Relaxed surfaces of ZrSnSc (P63/mmc)

Miller indices refer to the conventional cell with roughly a = 5.0 Å, c = 6.2 Å. A slab's termination, or an adsorbate's site, needn't be the most stable one. Unless it was free, the lattice is the bulk crystal's, which may come from another functional.

A (11-20) slab (10 Sc, 10 Sn and 10 Zr atoms, net moment 9.4 μB), relaxed in r2SCAN:
30
Lattice="6.0254 0 0 0 8.7229 0 0 0 25.0723" pbc="T T F"
Sc 4.519 1.304 7.384
Sn 1.506 1.648 7.368
Sn 4.519 7.075 7.368
Sc 1.506 7.419 7.384
Zr 0 4.361 7.72
Zr 3.013 4.361 7.72
Zr 0 0 9.947
Zr 3.013 0 9.947
Sn 4.519 2.853 9.996
Sn 1.506 5.87 9.996
Sc 1.506 2.907 10.068
Sc 4.519 5.816 10.068
Sn 1.506 1.421 12.536
Sc 4.519 1.457 12.536
Zr 0 4.361 12.536
Zr 3.013 4.361 12.536
Sc 1.506 7.266 12.536
Sn 4.519 7.302 12.536
Sc 1.506 2.907 15.004
Sc 4.519 5.816 15.004
Zr 0 0 15.126
Zr 3.013 0 15.126
Sn 4.519 2.853 15.077
Sn 1.506 5.87 15.077
Zr 0 4.361 17.352
Zr 3.013 4.361 17.352
Sc 4.519 1.304 17.688
Sn 1.506 1.648 17.704
Sn 4.519 7.075 17.704
Sc 1.506 7.419 17.688

A (10-12) slab (10 Sc, 10 Sn and 10 Zr atoms, net moment 8.2 μB), relaxed in r2SCAN:
30
Lattice="5.0362 0 0 0 10.6016 0 0 0 25.7416" pbc="T T F"
Sn 0 6.627 7.47
Sc 2.518 1.549 7.551
Zr 0 3.503 8.047
Zr 2.518 8.695 7.981
Sn 0 0.161 8.147
Sc 2.518 5.504 8.277
Sc 0 8.407 9.921
Sn 2.518 3.135 10.001
Zr 2.518 10.467 10.339
Zr 0 5.132 10.467
Sc 0 1.874 10.777
Sn 2.518 7.179 10.791
Sn 0 10.108 12.431
Sc 2.518 4.807 12.506
Zr 2.518 1.548 12.871
Zr 0 6.849 12.871
Sc 2.518 8.891 13.236
Sn 0 3.59 13.31
Sc 0 1.222 14.964
Sn 2.518 6.52 14.951
Zr 0 8.566 15.274
Zr 2.518 3.231 15.402
Sn 2.518 10.564 15.741
Sc 0 5.291 15.821
Sc 2.518 8.194 17.465
Sn 0 2.935 17.595
Zr 0 10.195 17.695
Zr 2.518 5.003 17.761
Sc 2.518 1.547 18.191
Sn 0 7.071 18.272

A (21-30) slab (14 Sc, 14 Sn and 14 Zr atoms, net moment 9.4 μB), relaxed in r2SCAN:
42
Lattice="6.0254 0 0 0 13.3244 0 0 0 25.9898" pbc="T T F"
Sc 1.506 12.442 7.452
Sn 4.519 12.342 7.562
Zr 0.021 9.639 8.261
Zr 2.992 9.639 8.261
Sn 1.506 6.871 8.414
Sc 4.519 6.54 8.514
Sc 1.506 3.934 8.926
Sn 4.519 3.651 9.085
Zr 0.037 0.938 9.693
Zr 2.976 0.938 9.693
Sn 1.506 11.483 10.277
Sc 4.519 11.438 10.368
Sn 4.519 8.521 10.788
Sc 1.506 8.586 10.839
Zr 0.034 5.694 11.242
Zr 2.979 5.694 11.242
Sn 1.506 2.897 11.777
Sc 4.519 2.901 11.938
Sc 1.506 0.062 12.475
Sn 4.519 0.069 12.474
Zr 0 10.469 12.995
Zr 3.013 10.469 12.995
Sn 1.506 7.545 13.516
Sc 4.519 7.552 13.515
Sc 1.506 4.713 14.052
Sn 4.519 4.717 14.213
Zr 3.047 1.92 14.748
Zr 5.992 1.92 14.748
Sn 1.506 12.418 15.202
Sc 4.519 12.352 15.15
Sc 1.506 9.501 15.622
Sn 4.519 9.455 15.713
Zr 3.05 6.676 16.297
Zr 5.988 6.676 16.297
Sn 1.506 3.963 16.905
Sc 4.519 3.679 17.064
Sc 1.506 1.074 17.476
Sn 4.519 0.743 17.576
Zr 3.034 11.3 17.729
Zr 6.004 11.3 17.729
Sn 1.506 8.596 18.428
Sc 4.519 8.496 18.538

A (31-40) slab (18 Sc, 18 Sn and 18 Zr atoms, net moment 10.2 μB), relaxed in r2SCAN:
54
Lattice="6.0254 0 0 0 18.1582 0 0 0 26.2901" pbc="T T F"
Sc 1.506 17.557 7.477
Sn 4.519 17.48 7.587
Zr 0.021 14.829 8.488
Zr 2.992 14.829 8.488
Sc 1.506 4.216 8.624
Sn 4.519 4.162 8.803
Sn 1.506 12.07 8.872
Sc 4.519 11.738 8.994
Zr 0.044 1.43 9.579
Zr 2.969 1.43 9.579
Sc 1.506 9.176 9.645
Sn 4.519 8.909 9.842
Sn 1.506 16.838 10.357
Sc 4.519 16.8 10.447
Zr 0.051 6.247 10.698
Zr 2.962 6.247 10.698
Sn 4.519 13.92 11.085
Sc 1.506 13.992 11.139
Sn 1.506 3.525 11.537
Sc 4.519 3.546 11.669
Zr 3.028 11.142 11.783
Zr 6.01 11.142 11.783
Sc 1.506 0.745 12.406
Sn 4.519 0.76 12.4
Sn 1.506 8.385 12.561
Sc 4.519 8.332 12.73
Zr 0 16.063 13.145
Zr 3.013 16.063 13.145
Sc 1.506 5.636 13.56
Sn 4.519 5.583 13.729
Sn 1.506 13.208 13.891
Sc 4.519 13.223 13.884
Zr 0.016 2.826 14.507
Zr 2.997 2.826 14.507
Sc 1.506 10.422 14.621
Sn 4.519 10.443 14.753
Sn 1.506 0.048 15.205
Sc 4.519 18.134 15.151
Zr 3.064 7.721 15.592
Zr 5.975 7.721 15.592
Sc 1.506 15.326 15.843
Sn 4.519 15.288 15.933
Sn 1.506 5.059 16.448
Sc 4.519 4.792 16.645
Zr 3.057 12.538 16.711
Zr 5.982 12.538 16.711
Sc 1.506 2.23 17.296
Sn 4.519 1.897 17.418
Sn 1.506 9.806 17.487
Sc 4.519 9.751 17.667
Zr 3.033 17.297 17.802
Zr 6.005 17.297 17.802
Sn 1.506 14.646 18.703
Sc 4.519 14.569 18.813

A (11-24) slab (16 Sc, 16 Sn and 16 Zr atoms), relaxed in r2SCAN:
48
Lattice="8.7229 0 0 0 11.737 0 0 0 24.0489" pbc="T T F"
Sn 1.318 0.141 7.464
Sn 7.405 6.01 7.464
Sc 7.165 0.319 7.565
Sc 1.558 6.188 7.565
Zr 0.077 3.117 7.76
Zr 8.646 8.986 7.76
Sn 2.914 3.872 8.705
Sc 5.823 3.925 8.687
Sn 5.809 9.741 8.705
Sc 2.9 9.793 8.687
Zr 4.226 1.018 8.864
Zr 4.497 6.887 8.864
Sc 1.44 1.721 10.127
Sn 7.233 1.775 10.103
Zr 0.043 4.66 10.069
Sn 1.49 7.644 10.103
Sc 7.283 7.59 10.127
Zr 8.68 10.528 10.069
Zr 4.352 2.479 11.311
Sc 2.912 5.438 11.329
Sn 5.824 5.38 11.349
Zr 4.371 8.348 11.311
Sn 2.899 11.249 11.349
Sc 5.81 11.307 11.329
Zr 0.01 0.318 12.738
Sc 7.274 3.227 12.72
Sn 1.463 3.285 12.7
Zr 8.713 6.186 12.738
Sc 1.449 9.096 12.72
Sn 7.26 9.154 12.7
Sn 5.852 1.022 13.946
Sc 2.921 1.076 13.922
Sn 2.871 6.89 13.946
Sc 5.802 6.944 13.922
Zr 4.404 4.006 13.98
Zr 4.319 9.874 13.98
Zr 0.136 1.779 15.185
Zr 8.587 7.647 15.185
Sn 7.275 4.793 15.344
Sn 1.448 10.662 15.344
Sc 1.461 4.741 15.361
Sc 7.262 10.609 15.361
Zr 4.438 5.548 16.289
Zr 4.285 11.417 16.289
Sc 5.919 2.478 16.484
Sc 2.804 8.346 16.484
Sn 3.044 2.656 16.585
Sn 5.679 8.524 16.585

A (11-24) slab (16 Sc, 16 Sn and 16 Zr atoms, net moment 1.3 μB), relaxed in r2SCAN:
48
Lattice="8.7229 0 0 0 11.737 0 0 0 24.0489" pbc="T T F"
Sn 1.313 0.101 7.461
Sn 7.409 5.969 7.461
Sc 7.167 0.326 7.587
Sc 1.556 6.194 7.587
Zr 0.099 3.085 7.717
Zr 8.624 8.953 7.717
Sn 2.928 3.869 8.681
Sc 5.852 3.872 8.665
Sc 2.871 9.74 8.665
Sn 5.795 9.737 8.681
Zr 4.192 0.963 8.817
Zr 4.531 6.831 8.817
Sc 1.457 1.715 10.108
Sn 7.258 1.762 10.134
Zr 0.042 4.653 10.118
Sn 1.465 7.631 10.134
Sc 7.266 7.584 10.108
Zr 8.681 10.522 10.118
Zr 4.359 2.492 11.344
Sc 2.932 5.425 11.31
Zr 4.364 8.36 11.344
Sc 5.791 11.294 11.31
Sn 5.842 5.368 11.353
Sn 2.881 11.236 11.353
Zr 0.002 0.305 12.705
Sc 7.293 3.24 12.739
Sn 1.481 3.298 12.696
Zr 8.721 6.174 12.705
Sc 1.43 9.109 12.739
Sn 7.242 9.166 12.696
Sn 5.826 1.035 13.915
Sc 2.905 1.082 13.941
Zr 4.404 4.012 13.931
Sn 2.897 6.903 13.915
Sc 5.818 6.95 13.941
Zr 4.319 9.881 13.931
Zr 0.17 1.834 15.232
Zr 8.553 7.703 15.232
Sc 1.491 4.794 15.384
Sn 7.29 4.797 15.368
Sn 1.433 10.665 15.368
Sc 7.232 10.662 15.384
Zr 4.46 5.581 16.332
Zr 4.262 11.449 16.332
Sc 5.918 2.471 16.462
Sc 2.805 8.34 16.462
Sn 3.048 2.696 16.588
Sn 5.675 8.565 16.588

A (10-10) slab (6 Sc, 6 Sn and 6 Zr atoms, net moment 1.2 μB), relaxed in r2SCAN:
18
Lattice="5.0362 0 0 0 6.0254 0 0 0 26.6305" pbc="T T F"
Sc 0 1.506 7.388
Sn 0 4.519 7.539
Zr 2.518 0.053 8.937
Zr 2.518 2.96 8.937
Sn 0 1.506 10.35
Sc 0 4.519 10.447
Sc 2.518 1.506 11.845
Sn 2.518 4.519 11.882
Zr 0 0 13.315
Zr 0 3.013 13.315
Sn 2.518 1.506 14.749
Sc 2.518 4.519 14.786
Sc 0 1.506 16.183
Sn 0 4.519 16.28
Zr 2.518 3.065 17.694
Zr 2.518 5.973 17.694
Sn 0 1.506 19.092
Sc 0 4.519 19.243

A (31-41) slab (18 Sc, 18 Sn and 18 Zr atoms, net moment 8.3 μB), relaxed in r2SCAN with the first 21 atoms held:
54
Lattice="7.8529 0 0 -3.4512 14.2104 0 0 0 25.575" pbc="T T F"
Sn 4.164 5.99 10.959
Zr -1.836 11.033 11.058
Sn 3.467 1.866 11.157
Sc -1.377 7.829 11.552
Sc 5.779 3.705 11.75
Zr 0.475 12.872 11.651
Sn 0.934 9.667 12.145
Zr 6.238 0.5 12.244
Sn 0.238 5.544 12.343
Sc 3.246 11.506 12.738
Zr 0.697 2.339 12.837
Sc 2.549 7.382 12.936
Sn -2.295 13.345 13.331
Zr 3.008 4.178 13.43
Sn 4.861 9.221 13.529
Sc 3.467 0.973 13.924
Zr 5.32 6.017 14.023
Sc -0.68 11.06 14.122
Sn 5.779 2.812 14.517
Zr -0.221 7.856 14.616
Sn 1.631 12.899 14.715
Sn 1.927 5.064 7.73
Zr 4.414 14.117 7.836
Sc 4.951 10.883 8.092
Zr 2.239 2.028 8.211
Sc 4.125 7.007 8.184
Sn -0.776 12.903 8.522
Sn -1.272 8.587 8.734
Zr 4.543 3.718 8.773
Sc 4.999 0.426 9.124
Zr -0.884 5.485 9.248
Sc 0.913 10.578 9.256
Sn 7.283 2.338 9.622
Zr 1.409 7.307 9.847
Sn 3.217 12.339 9.984
Sc 1.783 4.095 10.459
Zr 3.713 9.191 10.459
Sc 1.103 0.084 10.592
Sc 7.452 0.578 15.215
Sc 0.346 4.608 15.179
Zr 2.078 9.704 15.219
Sn 2.589 6.55 15.681
Zr 4.413 11.583 15.812
Sn 1.977 2.32 16.031
Sc 4.847 8.322 16.421
Zr -1.174 13.385 16.43
Sc 4.167 4.251 16.561
Zr 4.707 0.931 16.901
Sn -0.754 10.277 16.938
Sn -1.365 5.968 17.071
Zr 7.038 2.659 17.349
Sc 0.794 7.901 17.493
Sc 1.705 11.863 17.501
Sn 3.887 13.828 17.942

A (31-40) slab (18 Sc, 18 Sn and 18 Zr atoms, net moment 15 μB), relaxed in r2SCAN:
54
Lattice="6.0254 0 0 0 18.1582 0 0 0 25.4836" pbc="T T F"
Sn 1.506 15.243 7.583
Sc 4.519 15.178 7.588
Zr 3.074 4.813 8.132
Zr 5.964 4.813 8.132
Sc 1.506 12.481 8.207
Sn 4.519 12.334 8.323
Sc 4.519 1.946 8.591
Sn 1.506 2.244 8.621
Zr 0.034 9.836 9.327
Zr 2.979 9.836 9.327
Sc 1.506 17.548 9.263
Sn 1.506 7.121 9.51
Sn 4.519 17.37 9.546
Sc 4.519 7.01 9.944
Zr 0.033 14.606 10.307
Zr 2.979 14.606 10.307
Sn 4.519 4.151 10.731
Sc 1.506 4.346 10.724
Sn 1.506 11.869 11.185
Sc 4.519 11.896 11.262
Zr 3.047 1.401 11.427
Zr 5.991 1.401 11.427
Sc 1.506 9.007 11.93
Sn 4.519 9.078 12.005
Sn 1.506 16.77 12.182
Sc 4.519 16.721 12.349
Zr 0 6.286 12.742
Zr 3.013 6.286 12.742
Sc 1.506 14.009 13.135
Sn 4.519 13.959 13.301
Sn 1.506 3.493 13.478
Sc 4.519 3.564 13.553
Zr 0.034 11.17 14.057
Zr 2.979 11.17 14.057
Sc 1.506 0.675 14.222
Sn 4.519 0.702 14.298
Sc 4.519 8.225 14.76
Sn 1.506 8.42 14.752
Zr 3.046 16.123 15.176
Zr 5.992 16.123 15.176
Sc 1.506 5.561 15.539
Sn 1.506 13.359 15.937
Sn 4.519 5.45 15.974
Zr 3.046 2.735 16.157
Zr 5.992 2.735 16.157
Sc 4.519 13.181 16.22
Sn 4.519 10.327 16.863
Sc 1.506 10.625 16.893
Sn 1.506 0.237 17.16
Sc 4.519 0.09 17.276
Zr 0.061 7.759 17.351
Zr 2.951 7.759 17.351
Sn 4.519 15.486 17.901
Sc 1.506 15.551 17.896

A (21-31) slab (14 Sc, 14 Sn and 14 Zr atoms, net moment 9.9 μB), relaxed in r2SCAN with the first 15 atoms held:
42
Lattice="7.8529 0 0 -0.2214 10.5993 0 0 0 25.9978" pbc="T T F"
Sn 3.467 1.445 11.343
Zr 3.705 8.805 11.475
Sn 4.164 5.565 11.608
Sc 5.779 3.206 12.138
Zr 6.017 10.566 12.27
Sc 6.476 7.326 12.403
Sn 0.238 4.967 12.933
Zr 0.697 1.727 13.065
Sn 0.934 9.087 13.198
Sc 2.549 6.728 13.728
Zr 3.008 3.488 13.86
Sc 3.467 0.249 13.993
Sn 4.861 8.489 14.523
Zr 5.32 5.249 14.655
Sn 5.779 2.009 14.788
Sc 0.396 7.261 7.661
Zr -0.193 10.437 7.821
Sn 1.893 4.86 8.151
Sn 2.485 9.22 8.352
Zr 2.301 1.847 8.473
Sc 4.118 6.799 8.867
Sc 5.04 0.22 9.209
Zr 4.521 3.506 9.152
Sn 6.475 8.426 9.737
Zr 6.978 5.287 9.839
Sn 7.303 2.098 9.864
Zr 1.412 7.039 10.647
Sc 0.878 10.331 10.582
Sc 1.808 3.78 10.868
Sc 7.228 10.287 15.259
Zr 7.594 7.012 15.451
Sc 0.349 3.73 15.637
Sn 1.949 1.336 16.245
Zr 2.002 8.739 16.267
Sn 2.551 5.624 16.383
Zr 4.513 10.554 16.929
Sc 4.105 3.215 16.968
Sc 4.878 7.239 17.269
Zr 7.008 1.631 17.591
Sn 6.449 4.804 17.685
Sn 7.112 9.16 17.967
Sc 0.678 6.681 18.332
